Relaxed surfaces of Ca3MgZrHf3O12 (P41)

Miller indices refer to the conventional cell with roughly a = 8.0 Å, c = 15.8 Å. A slab's termination, or an adsorbate's site, needn't be the most stable one. Unless it was free, the lattice is the bulk crystal's, which may come from another functional.

A (100) slab (24 Ca, 24 Hf, 8 Mg, 96 O and 8 Zr atoms), relaxed in r2SCAN:
160
Lattice="7.9482 0 0 0 15.7908 0 0 0 31.1115" pbc="T T F"
Ca 3.983 2.748 7.625
Ca 0.009 5.879 7.551
O 2.509 4.544 7.659
O 5.445 4.54 7.665
O 1.396 7.605 7.683
O 6.564 7.601 7.677
Mg 3.977 5.779 7.935
Ca 0.01 9.498 7.912
O 2.354 2.006 9.004
O 5.593 2.004 9.033
O 0.001 4.026 8.969
O 2.191 9.946 9.048
O 5.77 9.947 9.018
O 0.013 11.653 8.963
O 3.984 15.451 9.071
O 3.977 7.295 9.172
Hf 1.907 4.012 9.534
Hf 6.047 4.013 9.542
Hf 2.061 7.955 9.476
Hf 5.895 7.955 9.465
Zr 2.104 0.108 9.663
Hf 5.855 0.117 9.693
Hf 1.906 11.79 9.778
Zr 6.039 11.798 9.755
O 1.762 13.841 9.944
O 6.188 13.866 9.937
O 7.933 0.426 10.098
O 3.974 4.139 10.055
O -0.001 8.406 10.119
O 1.755 5.963 10.16
O 6.193 5.968 10.16
O 3.963 11.965 10.155
Ca 3.977 6.132 11.414
Ca 3.981 2.29 11.539
O 1.544 3.244 11.535
Ca 0 6.434 11.528
Ca 0.003 14.228 11.472
O 2.564 0.335 11.557
O 5.38 0.339 11.562
Mg 7.944 1.91 11.57
O 6.406 3.262 11.552
O 2.524 8.216 11.62
O 5.425 8.232 11.612
Mg 7.944 9.762 11.62
O 1.478 11.21 11.614
O 6.463 11.208 11.612
Ca 3.968 13.945 11.558
Ca 3.964 10.068 11.735
O 0 0.494 13.048
O 3.98 4.214 12.982
O 1.678 13.851 13.005
O 6.282 13.859 13.01
O 0.011 8.458 13.142
O 3.976 12.074 13.054
O 6.452 5.941 13.24
O 1.487 5.958 13.251
Zr 1.934 3.969 13.435
Hf 6.01 3.963 13.446
Hf 2.027 0.022 13.618
Hf 5.924 0.029 13.625
Hf 2.045 7.946 13.583
Zr 5.891 7.938 13.582
Hf 1.951 11.935 13.605
Hf 5.999 11.942 13.598
O 2.378 1.992 13.98
O 5.553 1.999 13.963
O 3.961 7.265 14.028
O 2.381 9.925 13.987
O 5.597 9.931 14.014
O 3.975 15.166 14.019
O 7.94 3.652 14.097
O 0.002 11.707 14.187
Ca 0.006 5.787 15.297
Ca 3.972 2.482 15.532
O 5.468 4.51 15.541
Mg 3.972 5.918 15.532
Ca 7.922 9.708 15.532
O 1.42 15.535 15.522
O 6.525 15.559 15.533
Ca 0.026 1.813 15.579
O 2.476 4.524 15.553
O 6.528 7.64 15.59
O 1.424 7.664 15.578
Ca 3.977 10.378 15.579
O 2.48 12.405 15.571
O 5.472 12.419 15.558
Mg 3.976 13.813 15.58
Ca 7.942 13.683 15.814
O 7.946 3.811 16.925
O 0.008 11.547 17.015
O 2.351 2.036 17.098
O 5.567 2.03 17.124
O 3.973 7.27 17.092
O 2.396 9.894 17.149
O 5.571 9.887 17.131
O 3.987 15.161 17.083
Zr 2.057 0.043 17.53
Hf 5.903 0.051 17.529
Hf 1.949 4.047 17.513
Hf 5.998 4.039 17.506
Hf 2.024 7.924 17.486
Hf 5.921 7.917 17.493
Hf 1.938 11.858 17.665
Zr 6.014 11.864 17.677
O 1.496 13.836 17.871
O 6.462 13.853 17.861
O 7.937 0.563 17.969
O 3.972 4.178 18.057
O 1.666 5.964 18.102
O 6.27 5.955 18.106
O 0 8.389 18.064
O 3.968 12.109 18.13
Ca 3.984 2.172 19.377
O 2.523 0.337 19.499
O 5.424 0.321 19.491
Mg 0.005 1.867 19.491
O 1.485 3.313 19.499
O 6.47 3.314 19.498
O 2.569 8.234 19.549
Mg 0.004 9.805 19.541
Ca 3.981 6.05 19.553
Ca 7.945 6.333 19.64
O 5.384 8.231 19.554
Ca 3.968 10.185 19.573
O 6.404 11.14 19.577
O 1.542 11.157 19.559
Ca 0 14.329 19.583
Ca 3.971 14.028 19.698
O 0.001 0.511 20.992
O 3.985 4.069 20.956
O 0.016 8.321 21.014
O 1.755 13.864 20.952
O 6.193 13.859 20.952
O 3.974 12.034 21.057
O 6.187 5.946 21.168
O 1.761 5.97 21.175
Hf 6.042 3.895 21.333
Zr 1.909 3.903 21.357
Hf 2.094 8.013 21.418
Zr 5.844 8.004 21.448
Hf 2.054 0.06 21.647
Hf 5.887 0.06 21.636
Hf 1.902 11.909 21.569
Hf 6.041 11.907 21.578
O 3.971 15.19 21.94
O 3.964 7.555 22.04
O 2.178 2.052 22.094
O 5.757 2.05 22.064
O 7.935 3.758 22.149
O 2.355 9.9 22.078
O 5.594 9.901 22.108
O 7.947 11.922 22.142
Ca 7.938 1.602 23.199
Mg 3.971 13.674 23.177
O 2.503 12.436 23.447
O 1.384 15.496 23.435
O 6.553 15.501 23.429
Ca 3.966 10.644 23.486
O 5.44 12.439 23.452
Ca 7.94 13.774 23.561

A (100) slab (24 Ca, 24 Hf, 8 Mg, 96 O and 8 Zr atoms), relaxed in r2SCAN with the first 64 atoms held:
160
Lattice="7.9482 0 0 0 15.7908 0 0 0 30.9518" pbc="T T F"
O 3.971 4.236 12.92
O 0.009 0.545 12.998
O 0.002 8.467 13.002
O 3.985 12.065 12.969
O 1.659 13.855 12.998
O 6.39 5.953 13.1
O 6.361 13.859 13.069
O 1.481 5.967 13.177
Zr 1.948 3.999 13.419
Hf 6.001 3.994 13.434
Hf 1.943 11.899 13.45
Hf 6.003 11.905 13.448
Hf 2.042 0.046 13.529
Hf 5.922 0.056 13.533
Zr 5.891 7.947 13.528
Hf 2.028 7.957 13.53
O 5.47 2.012 13.817
O 2.376 2.006 13.918
O 3.952 7.26 13.942
O 2.407 9.911 13.889
O 3.983 15.162 13.937
O 7.93 3.671 14.046
O 5.649 9.915 13.995
O 0.01 11.661 14.074
Ca 0.036 5.775 15.378
Ca 7.851 9.723 15.44
Ca 0.098 1.827 15.512
Ca 3.972 2.505 15.479
O 2.474 4.519 15.478
O 5.47 4.493 15.467
Mg 3.979 5.906 15.475
O 6.519 7.619 15.494
O 1.402 7.713 15.486
Ca 3.976 10.401 15.473
O 2.478 12.388 15.485
O 5.475 12.414 15.474
Mg 3.969 13.801 15.477
O 1.43 15.514 15.458
O 6.546 15.609 15.466
Ca 7.912 13.67 15.573
O 7.938 3.765 16.878
O 0.018 11.567 16.906
O 2.299 2.02 16.957
O 3.965 7.267 17.014
O 5.573 9.901 17.034
O 3.996 15.155 17.01
O 5.541 2.016 17.063
O 2.478 9.907 17.135
Zr 2.057 0.051 17.424
Hf 5.921 0.062 17.421
Hf 5.906 7.941 17.423
Hf 2.026 7.951 17.418
Hf 1.945 4.009 17.504
Hf 6.006 4.004 17.502
Hf 1.947 11.889 17.518
Zr 6 11.894 17.533
O 6.467 13.863 17.775
O 7.946 0.571 17.949
O 1.587 5.963 17.883
O 1.558 13.849 17.852
O 3.964 4.17 17.983
O 6.289 5.959 17.954
O 7.939 8.441 17.954
O 3.977 12.131 18.032
Ca 3.965 10.634 7.515
O 2.512 12.373 7.616
O 5.433 12.378 7.603
O 1.393 15.529 7.569
O 6.557 15.555 7.57
Ca 7.927 13.799 7.678
Ca 7.938 1.605 7.777
Mg 3.972 13.601 7.956
O 7.934 3.81 8.841
O 2.177 2.097 8.865
O 0.011 11.716 8.914
O 5.737 2.07 8.954
O 2.432 9.873 9.022
O 5.526 9.857 8.96
O 3.967 7.473 9.107
O 3.992 15.152 9.135
Zr 2.068 0.088 9.353
Hf 5.898 0.065 9.377
Hf 1.899 11.895 9.498
Zr 6.059 11.881 9.491
Hf 1.901 3.904 9.631
Hf 6.041 3.904 9.642
Hf 2.086 8.008 9.632
Hf 5.85 8.016 9.628
O 1.758 5.953 9.926
O 6.166 5.96 9.941
O 1.622 13.867 9.941
O 6.38 13.869 9.905
O 7.947 0.568 9.994
O 3.967 4.084 9.998
O 7.941 8.316 10.036
O 3.97 12.123 10.031
Ca 3.991 6.053 11.298
Ca 7.944 6.34 11.429
O 5.459 0.305 11.514
O 2.527 0.354 11.527
Mg 7.945 1.854 11.507
O 1.469 3.317 11.467
O 6.47 3.331 11.485
O 2.546 8.187 11.509
O 5.368 8.234 11.499
Mg 0.001 9.867 11.514
Ca 3.94 10.243 11.466
O 6.373 11.14 11.527
O 1.567 11.16 11.513
Ca 3.929 14.067 11.474
Ca 0.005 14.369 11.459
Ca 4.018 2.11 11.62
Ca 3.93 10.006 19.332
O 5.403 0.292 19.443
Mg 7.947 1.972 19.438
O 1.575 3.245 19.424
O 6.382 3.265 19.438
O 2.489 8.2 19.438
O 5.421 8.249 19.425
Mg 0.003 9.75 19.445
O 2.58 0.338 19.453
Ca 4.008 2.347 19.486
Ca 4.019 6.171 19.478
Ca 7.944 6.474 19.493
O 1.478 11.226 19.467
O 6.479 11.212 19.485
Ca 0.004 14.235 19.523
Ca 3.957 13.948 19.654
O 0.007 0.42 20.916
O 3.978 4.228 20.921
O 1.569 5.974 21.047
O 6.326 5.971 21.01
O 0.002 8.463 20.958
O 3.982 11.979 20.954
O 6.191 13.849 21.026
O 1.782 13.855 21.01
Hf 2.098 0.121 21.324
Hf 5.862 0.113 21.32
Hf 1.908 11.8 21.31
Hf 6.047 11.8 21.321
Zr 1.889 3.985 21.461
Hf 6.049 4 21.454
Hf 2.05 7.961 21.574
Zr 5.88 7.983 21.599
O 3.957 7.257 21.817
O 3.981 15.368 21.845
O 5.516 1.978 21.93
O 2.422 1.961 21.991
O 7.937 3.82 22.038
O 2.211 9.965 21.998
O 5.771 9.993 22.086
O 0.015 11.705 22.111
Mg 3.976 5.706 22.996
Ca 0.011 9.501 23.174
O 2.515 4.483 23.349
O 5.436 4.478 23.336
Ca 0.021 5.904 23.274
Ca 3.983 2.738 23.437
O 6.555 7.633 23.383
O 1.392 7.659 23.381

A (110) slab (24 Ca, 24 Hf, 8 Mg, 96 O and 8 Zr atoms), relaxed in r2SCAN with the first 64 atoms held:
160
Lattice="11.2404 0 0 0 15.7908 0 0 0 25.5957" pbc="T T F"
O 6.198 2.02 11.228
O 10.662 2.012 11.25
Zr 11.164 7.947 11.343
O 5.042 13.849 11.336
Zr 5.697 0.051 11.387
Hf 11.181 0.056 11.369
Mg 2.807 1.958 11.369
Ca 8.426 2.505 11.366
Hf 0.068 3.994 11.354
Hf 5.562 4.009 11.364
Mg 8.434 5.906 11.368
O 0.578 5.953 11.394
O 5.04 5.963 11.379
Ca 2.811 6.453 11.369
Hf 5.679 7.951 11.361
Mg 2.813 9.853 11.361
Ca 8.434 10.401 11.364
Hf 0.058 11.905 11.366
Hf 5.553 11.889 11.376
Mg 8.426 13.801 11.362
O 0.58 13.859 11.351
Ca 2.809 14.348 11.361
O 6.199 9.907 11.48
O 10.662 9.915 11.503
O 1.759 0.545 12.429
O 3.91 3.312 12.435
O 9.494 4.493 12.417
O 7.336 7.267 12.447
O 1.751 8.467 12.428
O 9.493 12.414 12.424
O 3.892 11.215 12.459
O 7.361 15.155 12.465
O 6.65 4.17 13.13
O 4.575 8.118 13.145
O 4.62 0.288 13.17
O 0.998 3.671 13.152
O 10.217 7.619 13.177
O 0.998 11.661 13.191
O 6.625 12.131 13.175
O 10.256 15.609 13.177
O 8.416 2.016 13.595
O 2.673 5.967 13.597
O 8.459 9.901 13.597
O 2.925 13.855 13.596
Hf 8.431 0.062 14.117
Zr 2.832 3.999 14.098
Ca 0.094 5.775 14.132
Hf 8.42 7.941 14.108
Ca 11.197 9.723 14.081
Ca 5.602 10.093 14.105
Hf 2.806 11.899 14.116
Hf 2.821 0.046 14.243
Ca 5.639 2.198 14.245
Hf 8.434 4.004 14.234
Ca 5.69 6.146 14.157
Hf 2.809 7.957 14.233
Ca 11.146 13.67 14.219
Ca 5.55 14.041 14.194
Ca 0.044 1.827 14.27
Zr 8.408 11.894 14.252
O 2.781 2.006 14.754
O 8.315 5.959 14.754
O 2.824 9.911 14.755
O 8.568 13.863 14.753
O 6.523 3.986 7.647
O 4.704 7.947 7.635
O 4.723 0.065 7.673
O 6.523 11.916 7.651
O 10.287 0.356 7.782
O 0.969 4.321 7.764
O 10.252 8.279 7.762
O 0.968 12.219 7.764
O 8.601 6.024 7.928
O 2.571 9.926 7.941
O 2.593 2.052 7.974
O 8.673 13.877 7.983
Ca 5.755 9.872 8.448
Ca 0.137 2.145 8.548
Zr 8.214 4.132 8.548
Ca 5.476 5.915 8.502
Ca 11.09 6.1 8.48
Ca 0.157 10.049 8.457
Ca 5.477 13.831 8.516
Ca 11.102 14.009 8.527
Hf 3.031 0.19 8.586
Ca 5.772 1.963 8.572
Hf 3.03 8.071 8.577
Hf 8.204 12.022 8.587
Hf 2.634 3.952 8.676
Hf 8.586 7.906 8.667
Zr 2.635 11.845 8.665
Hf 8.618 15.787 8.691
O 8.212 2.035 8.867
O 3.034 6.006 8.863
O 8.16 9.944 8.855
O 3.059 13.894 8.864
O 1.121 0.152 9.627
O 4.571 3.743 9.565
O 10.145 4.169 9.615
O 6.643 7.678 9.572
O 1.09 8.061 9.605
O 4.584 11.549 9.598
O 10.131 11.951 9.629
O 6.693 15.51 9.583
O 7.366 4.556 10.349
O 9.459 7.297 10.343
O 3.868 8.487 10.349
O 3.859 0.592 10.359
O 1.765 3.352 10.359
O 1.732 11.214 10.358
O 7.373 12.413 10.368
O 9.499 15.169 10.366
O 6.61 0.222 15.119
O 10.284 3.814 15.11
O 4.665 4.225 15.101
O 0.945 7.751 15.103
O 6.587 8.19 15.097
O 10.285 11.613 15.129
O 4.635 12.084 15.122
O 0.984 15.572 15.136
O 9.6 0.695 15.847
O 7.254 3.291 15.834
O 3.993 7.218 15.809
O 1.65 4.609 15.871
O 9.573 8.532 15.866
O 7.235 11.193 15.857
O 1.647 12.503 15.868
O 3.989 15.154 15.857
Hf 5.832 0.045 16.902
Hf 5.441 4.016 16.888
Hf 11.008 4.021 16.92
Mg 2.816 5.944 16.947
Hf 0.234 7.952 16.91
Zr 5.804 7.964 16.899
Hf 5.411 11.888 16.899
Hf 11.009 11.865 16.925
Zr 0.241 0.037 16.96
Mg 8.439 1.999 16.961
Mg 8.432 9.891 16.953
Mg 2.807 13.837 16.962
O 5.085 1.933 17.06
O 0.525 2.134 17.145
O 6.187 5.873 17.132
O 6.173 13.768 17.102
Ca 2.803 2.17 17.178
Ca 8.453 6.119 17.181
O 10.738 6.073 17.206
O 5.049 9.838 17.164
Ca 2.779 10.047 17.195
Ca 8.451 13.935 17.208
O 10.733 13.931 17.188
O 0.496 10 17.25
O 9.283 3.669 17.731
O 1.977 7.625 17.704
O 9.263 11.579 17.73
O 7.543 0.37 17.772
O 3.722 4.317 17.757
O 7.527 8.276 17.765
O 3.704 12.234 17.776
O 1.97 15.517 17.767

A (001) slab (12 Ca, 12 Hf, 4 Mg, 48 O and 4 Zr atoms), relaxed in r2SCAN with the first 37 atoms held:
80
Lattice="7.9482 0 0 0 7.9482 0 0 0 30.0037" pbc="T T F"
O 7.93 1.43 11.817
O 7.938 6.546 11.911
Hf 6.001 2.042 12.139
Zr 1.948 2.057 12.144
Hf 6.006 5.922 12.149
Hf 1.945 5.921 12.155
O 3.964 5.441 12.315
O 3.971 2.556 12.381
O 5.47 0.009 12.639
O 2.474 7.946 12.664
Ca 0.036 0.098 13.92
Mg 3.979 0.001 14.051
O 1.481 2.299 14.113
O 6.39 2.376 14.099
O 1.587 5.541 14.109
O 6.289 5.47 14.105
Ca 4.01 4.037 14.291
Ca 0.003 3.972 14.598
O 3.952 1.534 15.405
O 3.965 6.41 15.412
O 6.519 7.93 15.764
O 1.402 7.938 15.859
Hf 2.028 1.945 16.102
Zr 5.891 1.948 16.092
Hf 2.026 6.006 16.097
Hf 5.906 6.001 16.087
O 2.507 3.964 16.263
O 5.392 3.971 16.329
O 0.002 2.474 16.612
O 7.939 5.47 16.586
Ca 7.851 0.036 17.868
Mg -0.001 3.979 17.999
O 5.573 6.39 18.046
O 5.649 1.481 18.061
O 2.407 1.587 18.056
O 2.478 6.289 18.052
Ca 3.911 4.01 18.239
O 3.986 1.961 7.634
O 3.998 6.002 7.63
O 1.624 0.017 7.917
O 6.338 0.009 7.995
Hf 2.103 1.946 8.279
Hf 5.867 1.946 8.297
Zr 2.104 6.026 8.253
Hf 5.883 6.016 8.295
O 5.87 3.98 8.649
O 0.001 5.75 8.646
O 0.01 2.204 8.653
O 2.1 3.977 8.666
Mg 0.042 3.978 9.624
Ca 0.055 0 9.803
O 2.431 1.565 10.171
O 5.46 1.624 10.185
O 2.378 6.415 10.179
O 5.505 6.353 10.184
Ca 4.021 3.977 10.296
Ca 3.972 7.937 10.666
O 1.546 3.991 11.547
O 6.368 3.982 11.559
Ca 3.972 0.029 18.295
O 6.474 3.942 19.399
O 1.474 3.96 19.429
O 0.017 6.535 19.671
O 0.008 1.403 20.018
Zr 6.056 5.836 19.997
Hf 1.897 5.861 19.982
Hf 1.975 1.988 20.1
Hf 5.981 1.988 20.117
O 3.986 2.578 20.104
O 3.974 5.511 20.47
O 2.469 7.943 20.459
O 5.495 0.003 20.562
Mg 3.948 7.266 21.457
Ca 7.946 7.597 21.718
O 1.924 2.639 22.011
O 6.061 2.675 22.011
Ca 3.978 3.691 22.016
O 1.556 5.831 21.98
O 6.485 5.796 21.976
Ca 0.032 3.993 22.112

A (102) slab (24 Ca, 24 Hf, 8 Mg, 96 O and 8 Zr atoms), relaxed in r2SCAN with the first 64 atoms held:
160
Lattice="7.9482 0 0 0 22.4064 0 0 0 25.8855" pbc="T T F"
O 3.965 4.03 10.799
O 3.996 15.231 10.791
Ca 7.851 6.877 11.431
O 3.985 10.281 11.352
O 3.971 21.566 11.364
Ca 0.098 18.03 11.482
Zr 1.948 21.045 11.548
Hf 2.026 4.225 11.569
Hf 5.906 4.215 11.565
Hf 1.943 9.823 11.573
Hf 6.003 9.828 11.576
Zr 2.057 15.421 11.57
Hf 5.921 15.431 11.575
Hf 6.001 21.031 11.554
Ca 4.01 1.556 11.676
O 0.01 9.212 11.844
Ca 3.938 12.67 11.764
O 7.93 20.369 11.757
Ca 0.003 1.727 11.939
Ca 3.976 7.332 11.935
Ca 7.945 12.933 11.936
Ca 3.972 18.531 11.94
O 7.939 4.19 12.294
O 7.946 15.415 12.309
O 1.659 11.522 12.642
O 2.299 17.14 12.637
O 6.39 0.242 12.71
O 5.573 5.872 12.681
O 6.361 11.475 12.695
O 5.541 17.062 12.709
O 1.481 0.197 12.774
O 2.478 5.805 12.757
O 2.507 2.894 13.126
O 5.441 14.112 13.111
O 5.392 2.946 13.168
O 2.556 14.153 13.163
O 5.47 19.94 13.342
O 2.478 8.725 13.354
O 5.475 8.751 13.365
O 2.474 19.95 13.368
O 0.018 7.137 13.773
O 7.938 18.427 13.82
O 3.952 0.566 14.23
O 3.983 11.777 14.232
Ca 0.036 20.906 14.189
Mg -0.001 4.128 14.347
Ca 7.912 9.565 14.326
Mg 3.979 20.93 14.35
Hf 2.028 1.349 14.435
Zr 5.891 1.344 14.425
O 0.002 2.083 14.424
Hf 1.947 6.93 14.433
Zr 6 6.923 14.447
Mg 3.969 9.726 14.351
Hf 2.042 12.542 14.422
Hf 5.922 12.546 14.432
O 0.009 13.271 14.402
Mg 0.001 15.324 14.354
Hf 1.945 18.154 14.434
Hf 6.006 18.151 14.429
Ca 3.911 4.32 14.495
Ca 4.037 15.471 14.546
O 3.964 17.928 14.885
O 3.977 6.736 14.967
O 5.454 8.658 7.823
O 2.457 19.868 7.82
O 2.022 8.781 7.939
O 5.949 19.976 7.92
O 2.232 3.293 8.121
O 5.642 3.317 8.105
O 2.312 14.516 8.093
O 5.707 14.496 8.094
O 7.915 1.617 8.313
O 0.048 12.775 8.257
Ca 7.924 4.033 8.59
O 3.879 6.212 8.6
Ca 0.031 15.23 8.624
O 4.044 17.432 8.601
Mg 3.933 4.186 8.703
Mg 4.007 15.403 8.699
Zr 5.809 7.127 8.844
Mg 0.206 9.573 8.838
Ca 3.873 9.881 8.834
O 3.984 12.157 8.846
Zr 6.028 12.709 8.848
Mg 7.753 20.748 8.826
Ca 4.069 21.062 8.796
O 3.954 0.967 8.853
Hf 1.927 1.503 8.879
Hf 5.967 1.548 8.873
Hf 2.026 7.1 8.891
O 7.888 7.478 8.943
Hf 1.985 12.754 8.862
Hf 2.129 18.333 8.866
Hf 5.916 18.3 8.893
O 0.068 18.675 8.971
O 6.475 10.659 9.737
O 1.477 21.904 9.71
O 1.604 10.742 9.78
O 6.355 21.959 9.762
O 6.505 5.294 9.995
O 1.384 5.357 10.025
O 1.463 16.511 9.97
O 6.56 16.566 10.01
O 2.327 8.009 10.593
O 5.633 7.992 10.624
O 1.731 13.539 10.63
O 6.265 13.563 10.611
O 2.372 19.222 10.59
O 5.554 19.251 10.556
O 1.754 2.311 10.653
O 6.176 2.318 10.661
O 1.514 5.03 15.301
O 6.424 5.005 15.286
O 6.438 16.249 15.3
O 1.513 16.252 15.284
O 1.446 10.857 15.516
O 6.522 22.049 15.518
O 6.537 10.901 15.561
O 1.401 22.096 15.554
O 1.66 7.968 16.145
O 6.392 8.055 16.085
O 2.336 2.348 16.197
O 5.615 2.326 16.227
O 2.36 13.551 16.17
O 5.596 13.584 16.158
O 6.172 19.118 16.208
O 1.715 19.156 16.183
O 3.96 20.907 16.729
O 4.007 9.609 16.832
O 3.958 4.419 16.941
O 3.996 15.641 16.949
Hf 1.872 4.231 17.072
Hf 6.039 4.242 17.058
Zr 1.894 15.466 17.082
Hf 6.073 15.465 17.08
Hf 1.88 21.068 17.125
Hf 6.046 21.054 17.111
Zr 1.901 9.87 17.165
Hf 6.069 9.882 17.16
Ca 0.002 12.478 17.238
Ca 4.004 18.001 17.249
Ca 7.921 1.254 17.266
Ca 3.926 6.756 17.317
Ca 3.964 1.167 17.479
O 7.93 3.55 17.527
Ca 3.99 12.452 17.461
O 7.943 14.735 17.525
Ca 0.001 7.102 17.61
Ca 7.945 18.309 17.609
O 7.934 20.585 17.792
O 0.002 9.405 17.879
O 6.005 5.937 18.027
O 1.906 5.892 18.087
O 1.931 17.113 18.09
O 6.047 17.097 18.109
O 2.012 0.274 18.195
O 5.912 0.258 18.181
O 2.037 11.525 18.162
O 5.935 11.534 18.168
